Relaxed crystal structures

Bi2RhIrSe2 (P21), relaxed in r2SCAN+rVV10:
{"group": "P2_1", "cell": {"a": 6.317, "b": 6.316, "c": 6.316, "beta": 89.85}, "sites": [["Ir", "2a", 0.988, 0.986, 0.7362], ["Rh", "2a", 0.5144, 0.0127, 0.237], ["Bi", "2a", 0.6275, 0.6294, 0.3799], ["Bi", "2a", 0.8685, 0.3701, 0.8793], ["Se", "2a", 0.3764, 0.377, 0.13], ["Se", "2a", 0.1197, 0.6202, 0.6273]]}

Bi2CoIrSe2 (P212121), relaxed in r2SCAN+rVV10:
{"group": "P2_12_12_1", "cell": {"a": 6.212, "b": 6.351, "c": 12.436}, "sites": [["Ir", "4a", 0.0119, 0.1656, 0.38], ["Co", "4a", 0.9859, 0.8342, 0.6166], ["Bi", "4a", 0.1313, 0.0476, 0.1791], ["Bi", "4a", 0.8796, 0.9633, 0.8146], ["Se", "4a", 0.3746, 0.3175, 0.4317], ["Se", "4a", 0.6383, 0.6946, 0.562]]}

Bi2CoIrSe2 (P21), relaxed in r2SCAN+rVV10:
{"group": "P2_1", "cell": {"a": 5.181, "b": 6.221, "c": 7.749, "beta": 90.03}, "sites": [["Ir", "2a", 0.2246, 0, 0.8724], ["Co", "2a", 0.2189, 0.0012, 0.3771], ["Bi", "2a", 0.476, 0.3709, 0.8668], ["Bi", "2a", 0.47, 0.3612, 0.3832], ["Se", "2a", 0.0364, 0.6316, 0.8687], ["Se", "2a", 0.0453, 0.6414, 0.3822]]}

BiIrSe (Pbca), relaxed in r2SCAN+rVV10:
{"group": "Pbca", "cell": {"a": 6.321, "b": 6.438, "c": 12.676}, "sites": [["Ir", "8c", 0.0122, 0.1705, 0.3799], ["Bi", "8c", 0.1252, 0.0481, 0.1824], ["Se", "8c", 0.3728, 0.3112, 0.434]]}
